Relaxed surfaces of BaGa2Zn2N4 (P42/m)

Miller indices refer to the conventional cell with roughly a = 8.3 Å, c = 3.4 Å. A slab's termination, or an adsorbate's site, needn't be the most stable one. Unless it was free, the lattice is the bulk crystal's, which may come from another functional.

A (110) slab (8 Ba, 16 Ga, 32 N and 16 Zn atoms), relaxed in PBEsol:
72
Lattice="6.6545 0 0 0 11.821 0 0 0 27.621" pbc="T T F"
Ba 0.009 9.165 8.097
Ba 1.845 2.71 8.243
N 5.067 10.975 8.81
N 1.503 11.16 8.8
Zn 3.309 11.462 8.806
N 0.052 4.994 9.012
N 3.296 5.002 9.051
Zn 6.515 0.335 9.179
Ga 5.001 5.843 9.308
Ga 1.671 5.944 9.367
N 5.033 7.611 9.979
N 1.628 7.709 9.98
N 0.051 1.975 10.193
N 3.299 1.995 10.158
Ga 6.637 3.867 10.623
Zn 4.955 10.22 10.626
Zn 1.67 10.276 10.595
Ga 3.359 3.87 10.678
Ga 3.335 7.907 10.958
Zn 4.949 1.545 11.07
Ga 6.649 7.858 11.077
Zn 1.716 1.501 11.178
N 3.304 9.787 11.623
N 6.65 9.777 11.598
N 1.654 4.147 11.664
N 5.011 4.17 11.658
N 3.324 6.819 12.616
Zn 3.342 11.511 12.638
Zn 6.641 11.51 12.601
Ga 1.678 5.734 12.74
Ga 4.981 5.761 12.727
N 0.008 6.802 12.699
N 5 0.761 12.935
N 1.654 0.722 12.975
Ba 3.33 2.949 13.842
Ba 0.002 2.962 13.779
Ba 1.664 8.873 13.785
Ba 4.991 8.859 13.836
N 4.981 5.189 14.646
N 1.673 5.15 14.686
Ga 1.654 0.149 14.894
Ga 5.005 0.176 14.881
N 3.335 10.929 14.922
Zn 0.014 6.221 14.984
Zn 3.313 6.222 15.02
N 6.651 10.913 15.005
N 1.684 1.74 15.963
N 4.981 1.764 15.957
N 6.631 7.945 15.998
N 3.322 7.955 16.023
Zn 5.043 4.41 16.443
Ga 3.322 9.873 16.545
Zn 1.621 4.365 16.551
Ga 0.008 9.825 16.663
Ga 0.032 2.04 16.943
Ga 3.31 2.044 16.998
Zn 1.627 7.512 16.995
Zn 4.997 7.456 17.026
N 3.378 3.935 17.428
N 6.626 3.915 17.463
N 4.955 10.023 17.641
N 1.705 10.12 17.642
Ga 1.674 0.067 18.313
Ga 4.998 11.787 18.254
Zn 3.188 5.576 18.442
N 3.38 0.917 18.609
N 6.624 0.908 18.57
Zn 6.636 6.269 18.815
N 4.83 6.571 18.821
N 1.74 6.756 18.811
Ba 5.172 3.2 19.378
Ba 3.336 8.567 19.524

A (211) slab (10 Ba, 20 Ga, 40 N and 20 Zn atoms), relaxed in PBEsol:
90
Lattice="8.9966 0 0 -2.461 10.3968 0 0 0 28.0785" pbc="T T F"
Zn -0.026 1.822 8.513
Ga 4.117 7.151 8.645
Zn -1.323 9.418 8.632
Ba 5.708 1.111 8.731
N 0.104 3.584 8.837
Ga 4.1 4.036 8.75
Ba 0.258 6.118 8.843
N 8.607 0.077 8.916
N 3.04 5.64 8.913
N 5.996 7.42 9.15
N 3.448 8.865 9.075
N 3.379 2.36 9.179
N 0.336 9.155 9.328
N 5.844 4.135 9.351
Zn 1.746 3.306 9.849
Ga 5.189 9.067 9.884
Zn 2.771 0.681 10.014
Zn 7.644 3.579 10.232
Ga 6.041 5.82 10.259
Ga 1.98 8.86 10.315
Ga 2.931 5.858 10.945
Zn -0.082 0.854 10.996
N 7.713 5.4 11.251
N 4.643 0.117 11.429
N 7.321 1.905 11.434
N 1.672 7.274 11.398
Ba 4.776 2.98 11.624
N 2.037 4.243 11.593
Ba -1.001 8.145 11.617
N 1.706 0.78 11.735
N 4.696 6.014 11.733
N 5.272 9.322 11.792
Ga 6.398 0.29 12.235
Zn 0.451 5.307 12.208
Zn 1.561 2.594 12.585
Ga 4.863 7.665 12.746
Ga 3.302 0.324 12.86
Zn 6.629 5.394 12.995
Zn 7.678 2.67 13.265
Ga 1.712 7.698 13.322
N 6.493 7.212 13.853
N 0.488 9.126 13.901
N 3.443 1.967 13.958
N 6.171 3.75 14.031
Ba 3.459 4.912 14.039
N 0.747 6.074 14.047
Ba -2.27 10.111 14.039
N 3.475 7.858 14.12
N 6.431 0.699 14.177
N 0.426 2.613 14.225
Ga 5.207 2.126 14.757
Zn -0.76 7.154 14.814
Zn 0.29 4.431 15.083
Ga 3.617 9.501 15.218
Ga 2.056 2.159 15.332
Zn 5.358 7.23 15.494
Ga 0.52 9.534 15.844
Zn 6.468 4.517 15.871
N 1.647 0.502 16.287
N 2.222 3.81 16.345
N 5.213 9.045 16.343
Ba 7.92 1.679 16.462
N 4.882 5.581 16.486
Ba 2.143 6.844 16.455
N -0.403 7.92 16.645
N 2.276 9.707 16.649
N 5.247 2.551 16.681
N -0.794 4.425 16.828
Ga 3.988 3.966 17.133
Zn -1.996 8.971 17.083
Ga 4.938 0.964 17.763
Ga 0.877 4.005 17.82
Zn -0.726 6.245 17.847
Zn 4.148 9.144 18.065
Ga 1.729 0.758 18.195
Zn 5.172 6.518 18.23
N 1.075 5.69 18.727
N 6.583 0.67 18.75
N 0.923 2.405 18.929
N 3.539 7.464 18.9
N 3.471 0.96 19.004
Ba 6.66 3.707 19.236
N 3.879 4.184 19.166
N 6.814 6.241 19.241
N -1.689 9.748 19.162
Ga 2.818 5.789 19.328
Ba 1.211 8.714 19.347
Zn 8.241 0.406 19.446
Ga 2.802 2.673 19.434
Zn 6.944 8.003 19.566

A (120) slab (12 Ba, 24 Ga, 48 N and 24 Zn atoms), relaxed in PBEsol:
108
Lattice="6.6545 0 0 0 18.6907 0 0 0 27.0565" pbc="T T F"
Ba 3.327 11.163 8.246
Zn 3.327 18.575 8.189
N 1.719 13.521 8.347
N 4.936 13.521 8.347
Ga 0 14.398 8.299
Ga 3.327 14.553 8.295
Zn 0 0.22 8.381
N 3.327 16.419 8.449
N 0 16.264 8.484
N 1.699 0.249 9.057
N 4.956 0.249 9.057
Ga 1.625 16.82 9.326
Ga 5.029 16.82 9.326
Zn 1.683 2.346 9.365
Zn 4.971 2.346 9.365
N 0 3.321 9.581
N 3.327 3.355 9.596
Ba 1.662 5.654 9.809
Ba 4.992 5.654 9.809
N 3.327 7.975 9.938
N 0 7.876 10.009
Zn 1.618 8.929 10.002
Zn 5.037 8.929 10.002
Ga 1.643 12.938 10.233
Ga 5.012 12.938 10.233
N 1.703 10.96 10.351
N 4.951 10.96 10.351
N 0 13.54 11.103
N 3.327 13.521 11.127
N 1.669 16.409 11.223
N 4.985 16.409 11.223
Zn 0 10.87 11.379
Zn 3.327 10.866 11.493
Ba 3.327 0.11 11.627
Ga 0 3.318 11.558
Ga 3.327 3.337 11.57
Ga 0 15.412 11.619
Ga 3.327 15.397 11.643
Ba 0 0.083 11.761
Zn 3.327 7.662 11.929
Zn 0 7.625 11.981
N 1.666 2.391 12.104
N 4.988 2.391 12.104
N 0 5.209 12.087
N 3.327 5.232 12.085
Ga 1.66 5.577 13.1
Ga 4.994 5.577 13.1
N 1.673 7.616 13.105
N 4.982 7.616 13.105
Zn 1.647 9.575 13.437
Zn 5.007 9.575 13.437
N 0 10.722 13.388
N 3.327 10.698 13.44
Ba 1.664 13.083 13.528
Ba 4.991 13.083 13.528
N 0 15.469 13.616
Zn 1.68 16.592 13.619
Zn 4.974 16.592 13.619
N 3.327 15.445 13.668
Ga 1.667 1.9 13.957
Ga 4.988 1.9 13.957
N 1.655 18.551 13.951
N 5 18.551 13.951
N 0 2.244 14.972
N 3.327 2.268 14.969
N 1.661 5.086 14.952
N 4.994 5.086 14.952
Zn 0 18.505 15.128
Zn 3.327 18.542 15.076
Ba 3.327 7.394 15.296
Ba 0 7.366 15.429
Ga 0 10.77 15.414
Ga 3.327 10.755 15.437
Ga 0 4.14 15.486
Ga 3.327 4.159 15.498
Zn 0 15.301 15.564
Zn 3.327 15.297 15.678
N 1.658 9.758 15.834
N 4.996 9.758 15.834
N 0 12.646 15.929
N 3.327 12.627 15.953
N 1.624 15.207 16.706
N 5.031 15.207 16.706
Ga 1.685 13.229 16.823
Ga 4.97 13.229 16.823
N 3.327 18.291 17.047
Zn 1.709 17.238 17.055
Zn 4.945 17.238 17.055
N 0 18.192 17.119
Ba 1.665 1.822 17.248
Ba 4.99 1.822 17.248
N 0 4.121 17.461
N 3.327 4.155 17.476
Zn 1.644 5.131 17.692
Zn 5.01 5.131 17.692
Ga 1.702 9.347 17.731
Ga 4.953 9.347 17.731
N 1.629 7.227 17.999
N 5.026 7.227 17.999
N 0 9.748 18.607
N 3.327 9.903 18.572
Zn 3.327 7.257 18.676
N 1.609 12.646 18.709
N 5.046 12.646 18.709
Ga 0 11.614 18.761
Ga 3.327 11.769 18.758
Ba 0 15.004 18.81
Zn 0 7.592 18.867

A (100) slab (8 Ba, 16 Ga, 32 N and 16 Zn atoms), relaxed in PBEsol:
72
Lattice="6.6545 0 0 0 8.3587 0 0 0 32.5175" pbc="T T F"
Ba 1.664 7.728 7.932
N 0.067 5.998 8.826
N 3.26 5.998 8.826
Zn 4.991 5.165 8.948
Zn 3.357 2.494 9.157
Zn 6.625 2.494 9.157
Zn 1.664 4.935 9.155
N 4.991 3.188 9.733
N 1.664 3.062 9.751
N 0.029 0.58 10.159
N 3.298 0.58 10.159
Ga 3.356 6.999 10.492
Ga 6.626 6.999 10.492
Ga 1.664 1.302 10.932
Ga 4.991 1.261 10.871
N 1.664 6.455 11.425
N 4.991 6.465 11.436
Ba 3.339 4.198 12.062
Ba 6.643 4.198 12.062
N 4.991 1.834 12.712
N 1.664 1.864 12.763
Ga 1.664 6.872 13.28
Ga 4.991 6.882 13.295
Ga 3.336 1.215 13.606
Ga 6.646 1.215 13.606
N 0.001 7.676 14.013
N 3.326 7.676 14.013
N 1.664 5.092 14.26
N 4.991 5.093 14.259
Zn 1.664 3.21 14.868
Zn 4.991 3.224 14.899
Zn 0.002 5.612 15.25
Zn 3.325 5.612 15.25
N 3.331 2.214 15.34
N 6.651 2.214 15.34
Ba 1.664 0.004 16.248
Ba 4.991 8.355 16.27
N 0.003 6.145 17.178
N 3.324 6.145 17.178
Zn 3.329 2.746 17.268
Zn 6.652 2.746 17.268
Zn 1.664 5.135 17.619
Zn 4.991 5.149 17.65
N 1.664 3.265 18.259
N 4.991 3.267 18.258
N 3.328 0.683 18.505
N 6.654 0.683 18.505
Ga 0.009 7.144 18.912
Ga 3.318 7.144 18.912
Ga 1.664 1.477 19.223
Ga 4.991 1.486 19.237
N 1.664 6.525 19.805
N 4.991 6.495 19.755
Ba 0.011 4.161 20.455
Ba 3.316 4.161 20.455
N 1.664 1.894 21.081
N 4.991 1.904 21.093
Ga 1.664 7.098 21.646
Ga 4.991 7.057 21.586
Ga 0.029 1.36 22.026
Ga 3.298 1.36 22.026
N 3.356 7.779 22.359
N 6.625 7.779 22.359
N 1.664 5.17 22.785
N 4.991 5.297 22.767
Zn 4.991 3.424 23.362
Zn 0.03 5.865 23.361
Zn 3.297 5.865 23.361
Zn 1.664 3.193 23.57
N 3.394 2.36 23.692
N 6.588 2.36 23.692
Ba 4.991 0.631 24.585

A (101) slab (8 Ba, 16 Ga, 32 N and 16 Zn atoms), relaxed in PBEsol with the first 26 atoms held:
72
Lattice="8.3587 0 0 0 8.9966 0 0 0 28.1653" pbc="T T F"
Ga 6.851 4.202 12.089
N 6.161 8.429 12.197
Zn 2.767 8.49 12.173
N 1.89 3.714 12.283
N 6.468 2.439 12.791
N 2.197 6.72 12.877
Zn 5.592 6.659 12.902
Ga 1.508 1.951 12.985
N 3.26 1.035 13.35
N 7.672 5.448 13.384
Ga 1.211 5.092 13.525
Zn 5.165 0.506 13.56
Ba 4.179 3.692 14.083
Ba 0 8.19 14.083
Ga 7.147 2.291 14.64
Zn 3.194 6.878 14.605
N 0.686 1.935 14.782
N 5.099 6.348 14.816
Ga 6.851 5.432 15.18
Zn 2.767 0.724 15.264
N 6.161 0.663 15.288
N 1.89 4.945 15.374
N 6.468 3.669 15.882
Zn 5.592 7.889 15.993
N 2.197 7.951 15.968
Ga 1.508 3.181 16.076
Ba 8.224 5.787 7.95
Zn 3.316 3.88 8.615
N 5.221 4.005 8.57
N 0.791 8.331 8.737
Ga 7.335 8.766 8.801
N 6.37 7.193 9.125
Ga 6.626 3.03 9.236
N 2.026 2.546 9.283
Zn 2.512 7.235 9.32
N 2.235 5.373 9.575
N 6.577 1.229 9.746
Zn 5.484 5.556 9.726
Ga 1.615 0.768 9.757
N 7.703 4.25 10.29
N 3.298 8.705 10.259
Ga 1.214 3.804 10.423
Zn 5.188 8.21 10.384
Ba 4.163 2.152 10.963
Ba 8.332 6.893 11.131
Zn 3.169 5.539 11.487
Ga 7.225 1.049 11.607
N 0.761 0.707 11.678
N 5.116 5.166 11.68
N 7.65 6.647 16.457
N 3.17 2.19 16.591
Ga 1.185 6.351 16.601
Zn 5.097 1.726 16.652
Ba 4.192 5.035 17.02
Ba 0.105 0.639 17.252
Zn 3.238 8.188 17.674
N 0.63 3.223 17.825
Ga 7.102 3.528 17.775
N 5.084 7.592 17.975
Ga 6.838 6.519 18.259
N 6.073 1.901 18.407
N 1.831 6.198 18.517
Zn 2.748 1.895 18.705
Ga 1.64 4.362 18.922
N 6.185 4.82 18.877
Zn 6.056 0.072 18.965
N 2.238 0.09 19.085
Zn 5.046 3.17 19.424
N 7.552 7.855 19.413
Ga 1.033 7.742 19.457
N 3.217 3.655 19.602
Ba 4.234 6.214 20.159

A (111) slab (16 Ba, 32 Ga, 64 N and 32 Zn atoms), relaxed in PBEsol:
144
Lattice="8.9966 0 0 -2.461 17.8241 0 0 0 27.3976" pbc="T T F"
Ba 5.215 1.92 7.157
Ba 4.597 13.77 7.74
Zn 2.275 3.218 8.325
Zn 1.173 12.04 8.253
N 1.109 1.602 8.405
N 6.959 2.847 8.526
N -0.076 10.543 8.49
N 5.806 11.861 8.553
N 4.12 3.335 8.817
N 0.801 4.385 8.871
N 2.913 12.319 8.93
N -0.237 13.246 8.939
Ba 6.911 5.441 9.047
Zn 1.146 6.153 9.011
Zn -0.286 15.027 8.972
Ga -1.634 17.737 9.02
Ga -0.331 8.862 9.061
Ga -0.289 2.671 9.151
Ga -1.479 11.706 9.163
N 4.614 6.711 9.75
Ga 5.372 8.435 9.718
N 3.285 15.594 9.654
N -0.163 16.718 9.686
Ga 4.102 17.264 9.7
N 1.14 7.818 9.77
Ga 4.498 11.514 9.822
Ga 5.7 2.63 9.957
Zn 3.895 4.896 10.062
N 7.204 8.356 10.211
Zn 2.648 13.774 10.204
N 5.917 17.314 10.189
N 5.345 0.765 10.37
N 4.154 9.675 10.453
Zn 1.68 16.442 10.48
Zn 3.006 7.626 10.556
Ba 2.781 1.518 10.798
Ba 1.637 10.533 10.765
Zn 1.058 4.396 10.993
Zn -0.129 13.333 11.01
N -0.134 2.566 11.18
N -1.288 11.479 11.254
N 5.848 3.92 11.369
N 4.62 12.711 11.443
Zn -1.208 16.194 11.399
Zn 0.068 7.323 11.456
Ga 8.536 0.739 11.74
N 2.891 4.367 11.731
N -0.421 5.477 11.839
Ga 7.37 9.663 11.772
N 1.68 13.267 11.869
N -1.574 14.368 11.953
Ga 7.62 3.742 12.117
Ga 6.402 12.631 12.123
Ba 4.788 15.361 12.124
Ba 5.986 6.562 12.285
Ga 5.377 0.538 12.372
Ga 4.209 9.513 12.405
N 1.902 16.654 12.473
N 3.222 7.749 12.568
N -1.334 17.772 12.618
Ga 4.462 3.64 12.736
N -0.06 8.859 12.705
Ga 3.292 12.535 12.812
Zn 2.725 5.885 13.034
N 7.156 0.447 13.093
Zn 1.522 14.817 13.107
N 5.983 9.365 13.155
N 4.145 1.799 13.258
N 2.937 10.69 13.336
Zn 0.43 17.515 13.51
Zn 1.726 8.64 13.55
Ba 1.41 2.651 13.719
Ba 0.204 11.622 13.678
Zn -0.112 5.633 13.847
Zn -1.277 14.583 13.887
N 7.673 3.584 14.062
N 6.465 12.475 14.14
N 4.627 4.909 14.243
N 3.455 13.826 14.304
Zn -2.369 17.28 14.291
Zn -1.111 8.389 14.364
Ga 7.318 1.739 14.586
N 1.674 5.415 14.693
Ga 6.148 10.633 14.661
N 7.388 6.525 14.829
N 0.487 14.326 14.78
N 6.247 15.444 14.925
Ga 6.401 4.761 14.993
Ga 5.233 13.736 15.026
Ba 4.624 7.711 15.113
Ga 4.208 1.642 15.275
Ga 2.99 10.531 15.281
Ba 3.361 16.736 15.274
N 0.727 17.729 15.445
N -0.067 1.007 15.529
Ga 3.24 4.61 15.626
N 2.034 8.796 15.559
N -1.277 9.906 15.666
Ga 2.074 13.535 15.657
Zn 1.545 6.95 15.941
N 5.99 1.563 15.954
N 4.762 10.353 16.028
Zn 0.361 15.903 15.999
N 2.902 2.795 16.143
N 1.747 11.708 16.218
Zn 1.742 0.94 16.388
Zn 0.556 9.878 16.404
Ba -0.023 3.741 16.632
Ba -1.167 12.756 16.599
Zn 7.605 6.647 16.842
N 6.456 4.598 16.945
Zn 6.469 15.656 16.917
N 5.265 13.508 17.028
Zn 7.962 0.5 17.193
N 3.406 5.918 17.187
N 2.232 14.784 17.208
Zn 6.715 9.377 17.336
Ga 4.91 11.644 17.441
Ga 6.112 2.759 17.576
N 0.474 6.456 17.628
N 5.996 7.563 17.648
Ga 5.238 5.839 17.679
Ga 4.047 14.834 17.697
N -0.684 15.38 17.711
N 4.864 16.504 17.743
Ga 3.092 2.568 18.235
Ga 1.903 11.603 18.247
Ga 1.945 5.412 18.336
Zn 0.467 8.12 18.387
Ba 3.699 8.833 18.351
Ga 0.787 14.361 18.378
Zn -0.562 17.07 18.426
N 1.85 1.027 18.459
N 7.697 1.955 18.467
N 0.813 9.888 18.527
N 6.491 10.938 18.581
N 4.804 2.413 18.845
N 1.689 3.73 18.908
N 3.651 11.426 18.871
N 0.504 12.672 18.993
Zn 0.44 2.234 19.144
Zn -0.661 11.056 19.072
Ba 6.013 0.504 19.657
Ba 5.395 12.354 20.241
